Relaxed structures: F-43m ZnS(110) on Cmcm Ta3N5(001)

4 cells of ZnS(110) on 4 of Ta3N5(001), with [1-10] along [310]; the film is strained by +2.0% and −4.6% in the plane and +1.8% along its normal. The learned potential PET-MAD placed the film on the substrate, for up to three pairs of terminations. DFT then relaxed up to 6 Å on each side of the interface, with the rest of the substrate held and the rest of the film rigid, and the same atoms of each slab alone.

The interface (100 N, 40 S, 60 Ta and 40 Zn atoms), relaxed in r2SCAN+rVV10:
240
Lattice="5.811 5.1202 0 -3.874 10.2404 0 0 0 57.6" pbc="T T F"
N 1.934 2.02 6.726
N -0.003 7.14 6.726
N 3.871 7.14 6.726
N 1.934 12.26 6.726
Ta -0.003 1.461 6.992
Ta -1.94 6.581 6.992
Ta 1.934 6.581 6.992
Ta -0.003 11.702 6.992
N 1.935 4.817 7.449
N -0.002 9.937 7.449
N 3.872 9.937 7.449
N 1.935 15.057 7.449
Ta 1.936 3.241 8.552
Ta -0.001 8.361 8.552
Ta 3.873 8.361 8.552
Ta 1.936 13.481 8.552
N -0.001 2.507 8.662
N -1.938 7.627 8.662
N 1.936 7.627 8.662
N -0.001 12.748 8.662
N 1.939 4.658 10.06
N 0.002 9.778 10.06
N 3.876 9.778 10.06
N 1.939 14.898 10.06
N 1.937 1.987 10.463
N -0.001 7.107 10.463
N 3.874 7.107 10.463
N 1.937 12.227 10.463
Ta 0.002 1.381 10.661
Ta -1.935 6.501 10.661
Ta 1.94 6.501 10.661
Ta 0.003 11.621 10.661
Ta 1.937 3.752 11.873
Ta 0 8.872 11.873
Ta 3.874 8.872 11.873
Ta 1.937 13.992 11.873
N 0 3.158 12.014
N -1.937 8.278 12.014
N 1.937 8.278 12.014
N 0 13.398 12.014
N 0 0.482 12.481
N -1.937 5.602 12.481
N 1.937 5.602 12.481
N 0 10.722 12.481
Ta 0 2.016 13.825
N 1.937 2.694 13.825
Ta -1.937 7.137 13.825
Ta 1.937 7.137 13.825
N 0 7.814 13.825
N 3.874 7.814 13.825
Ta 0 12.257 13.825
N 1.937 12.934 13.825
N 0 0.482 15.169
N -1.937 5.602 15.169
N 1.937 5.602 15.169
N 0 10.722 15.169
N 0 3.158 15.636
N -1.937 8.278 15.636
N 1.937 8.278 15.636
N 0 13.398 15.636
Ta 1.937 3.752 15.776
Ta 0 8.872 15.776
Ta 3.874 8.872 15.776
Ta 1.937 13.992 15.776
Ta 0 1.369 17.009
Ta -1.937 6.489 17.009
Ta 1.937 6.489 17.009
Ta 0 11.609 17.009
N 1.937 1.963 17.149
N 0 7.083 17.149
N 3.874 7.083 17.149
N 1.937 12.203 17.149
N 1.937 4.639 17.617
N 0 9.759 17.617
N 3.874 9.759 17.617
N 1.937 14.879 17.617
N 0 2.426 18.961
Ta 1.937 3.104 18.961
N -1.937 7.547 18.961
N 1.937 7.547 18.961
Ta 0 8.224 18.961
Ta 3.874 8.224 18.961
N 0 12.667 18.961
Ta 1.937 13.344 18.961
N 1.937 4.639 20.305
N 0 9.759 20.305
N 3.874 9.759 20.305
N 1.937 14.879 20.305
N 1.937 1.963 20.772
N 0 7.083 20.772
N 3.874 7.083 20.772
N 1.937 12.203 20.772
Ta 0 1.369 20.912
Ta -1.937 6.489 20.912
Ta 1.937 6.489 20.912
Ta 0 11.609 20.912
Ta 1.937 3.752 22.146
Ta 0 8.872 22.146
Ta 3.874 8.872 22.146
Ta 1.937 13.992 22.146
N 0 3.158 22.285
N -1.937 8.278 22.285
N 1.937 8.278 22.285
N 0 13.398 22.285
N 0 0.482 22.753
N -1.937 5.602 22.753
N 1.937 5.602 22.753
N 0 10.722 22.753
Ta 0 2.016 24.097
N 1.937 2.694 24.097
Ta -1.937 7.137 24.097
Ta 1.937 7.137 24.097
N 0 7.814 24.097
N 3.874 7.814 24.097
Ta 0 12.257 24.097
N 1.937 12.934 24.097
N 0 0.482 25.441
N -1.937 5.602 25.441
N 1.937 5.602 25.441
N 0 10.722 25.441
N 0 3.158 25.908
N -1.937 8.278 25.908
N 1.937 8.278 25.908
N 0 13.398 25.908
Ta 1.937 3.752 26.048
Ta 0 8.872 26.048
Ta 3.874 8.872 26.048
Ta 1.937 13.992 26.048
Ta -1.936 6.534 27.243
Ta 0.012 1.395 27.253
Ta 1.934 6.497 27.264
Ta -0.016 11.611 27.271
N 3.876 7.096 27.426
N 1.931 12.213 27.431
N 1.935 1.975 27.471
N -0.009 7.097 27.479
N 1.918 4.651 27.868
N 0.034 9.767 27.871
N 3.896 9.79 27.861
N 1.96 14.881 27.852
Ta 3.905 8.392 29.25
N -0.042 2.485 29.265
N -1.991 7.572 29.318
N 1.993 7.609 29.252
N 0.008 12.678 29.312
Ta 1.914 13.445 29.26
Ta 1.914 3.236 29.399
Ta -0.055 8.306 29.367
N 1.779 14.953 30.4
N 3.802 9.876 30.497
N 1.988 4.795 30.587
N -0.137 9.844 30.584
Ta 1.962 6.617 30.949
Ta -0.033 1.316 30.967
N 1.847 1.917 30.991
N 0.03 7.052 30.985
Ta -0.09 11.62 31.023
Ta -1.936 6.476 31.054
N 3.952 7.195 31.345
N 1.926 12.124 31.397
Zn 4.094 8.379 32.968
Zn 1.641 12.777 33.245
S 1.802 8.174 33.279
S 2.006 15.075 33.313
S -1.017 5.514 33.373
S -0.661 12.178 33.529
Zn -1.624 10.172 33.798
Zn 1.109 6.102 33.877
S -0.469 2.615 35.116
Zn 1.838 2.841 35.22
S 2.521 5.054 35.291
Zn 4.856 5.496 35.265
Zn 1.417 9.275 35.296
S 2.026 11.522 35.275
Zn -1.542 6.556 35.39
S -0.868 8.809 35.42
Zn -1.206 3.439 37.162
Zn 1.699 6.05 37.233
S 2.295 8.289 37.214
S -1.185 12.111 37.194
Zn 1.124 12.429 37.204
S 1.726 14.683 37.202
S -0.588 5.677 37.273
Zn -1.79 9.873 37.261
S -0.408 2.509 39.152
Zn 1.893 2.829 39.152
S 2.498 5.07 39.152
Zn 4.798 5.39 39.152
Zn -1.497 6.67 39.152
S -0.892 8.91 39.152
Zn 1.408 9.23 39.152
S 2.014 11.47 39.152
Zn -1.255 3.469 41.085
S -0.65 5.71 41.085
Zn 1.651 6.029 41.085
S 2.256 8.27 41.085
Zn -1.739 9.87 41.085
S -1.134 12.11 41.085
Zn 1.166 12.43 41.085
S 1.772 14.67 41.085
S -0.408 2.509 43.019
Zn 1.893 2.829 43.019
S 2.498 5.07 43.019
Zn 4.798 5.39 43.019
Zn -1.497 6.67 43.019
S -0.892 8.91 43.019
Zn 1.408 9.23 43.019
S 2.014 11.47 43.019
Zn -1.255 3.469 44.953
S -0.65 5.71 44.953
Zn 1.651 6.029 44.953
S 2.256 8.27 44.953
Zn -1.739 9.87 44.953
S -1.134 12.11 44.953
Zn 1.166 12.43 44.953
S 1.772 14.67 44.953
S -0.418 2.524 46.905
Zn 1.887 2.841 46.859
S 2.487 5.084 46.905
Zn 4.792 5.401 46.859
Zn -1.503 6.681 46.859
S -0.902 8.925 46.905
Zn 1.403 9.241 46.859
S 2.003 11.485 46.905
S -0.646 5.71 48.791
S 2.26 8.27 48.791
S -1.13 12.11 48.791
S 1.776 14.671 48.791
Zn -1.245 3.466 48.896
Zn 1.661 6.026 48.896
Zn -1.729 9.866 48.896
Zn 1.176 12.426 48.896
Zn 1.646 3.116 50.338
Zn 4.551 5.676 50.338
Zn -1.744 6.956 50.338
Zn 1.161 9.516 50.338
S -0.475 2.591 50.887
S 2.43 5.151 50.887
S -0.96 8.992 50.887
S 1.946 11.552 50.887

The strained slab of F-43m ZnS(110) alone (40 S and 40 Zn atoms), relaxed in r2SCAN+rVV10:
80
Lattice="5.811 5.1202 0 -3.874 10.2404 0 0 0 30.72" pbc="T T F"
S -0.745 5.787 6.524
S 2.161 8.347 6.524
S -1.229 12.187 6.525
S 1.677 14.747 6.526
Zn 1.373 6.312 7.074
Zn 4.279 8.873 7.074
Zn -2.017 10.152 7.074
Zn 0.889 12.714 7.074
Zn 1.874 2.82 8.517
Zn 4.779 5.38 8.518
Zn -1.516 6.66 8.517
Zn 1.39 9.22 8.517
S -0.43 2.506 8.623
S 2.474 5.066 8.623
S -0.914 8.906 8.623
S 1.991 11.466 8.623
S -0.686 5.721 10.51
S 2.22 8.281 10.51
S -1.17 12.121 10.51
S 1.735 14.681 10.51
Zn -1.288 3.477 10.553
Zn 1.617 6.037 10.553
Zn -1.772 9.877 10.553
Zn 1.133 12.437 10.553
S -0.431 2.506 12.462
Zn 1.87 2.826 12.462
S 2.475 5.066 12.462
Zn 4.775 5.386 12.462
Zn -1.52 6.666 12.462
S -0.915 8.906 12.462
Zn 1.385 9.226 12.462
S 1.991 11.466 12.462
Zn -1.278 3.466 14.395
S -0.673 5.706 14.395
Zn 1.628 6.026 14.395
S 2.233 8.266 14.395
Zn -1.762 9.866 14.395
S -1.157 12.106 14.395
Zn 1.143 12.426 14.395
S 1.749 14.666 14.395
S -0.431 2.506 16.329
Zn 1.87 2.826 16.329
S 2.475 5.066 16.329
Zn 4.775 5.386 16.329
Zn -1.52 6.666 16.329
S -0.915 8.906 16.329
Zn 1.385 9.226 16.329
S 1.991 11.466 16.329
Zn -1.278 3.466 18.262
S -0.673 5.706 18.262
Zn 1.628 6.026 18.262
S 2.233 8.266 18.262
Zn -1.762 9.866 18.262
S -1.157 12.106 18.262
Zn 1.143 12.426 18.262
S 1.749 14.666 18.262
S -0.441 2.521 20.215
Zn 1.864 2.838 20.169
S 2.465 5.081 20.215
Zn 4.769 5.398 20.169
Zn -1.526 6.678 20.169
S -0.925 8.921 20.215
Zn 1.38 9.238 20.169
S 1.98 11.481 20.215
S -0.669 5.707 22.1
S 2.237 8.267 22.1
S -1.153 12.107 22.1
S 1.753 14.667 22.1
Zn -1.268 3.462 22.206
Zn 1.638 6.022 22.206
Zn -1.752 9.863 22.206
Zn 1.153 12.423 22.206
Zn 1.623 3.112 23.648
Zn 4.528 5.672 23.648
Zn -1.767 6.952 23.648
Zn 1.138 9.512 23.648
S -0.498 2.588 24.196
S 2.407 5.148 24.196
S -0.983 8.988 24.196
S 1.923 11.548 24.196
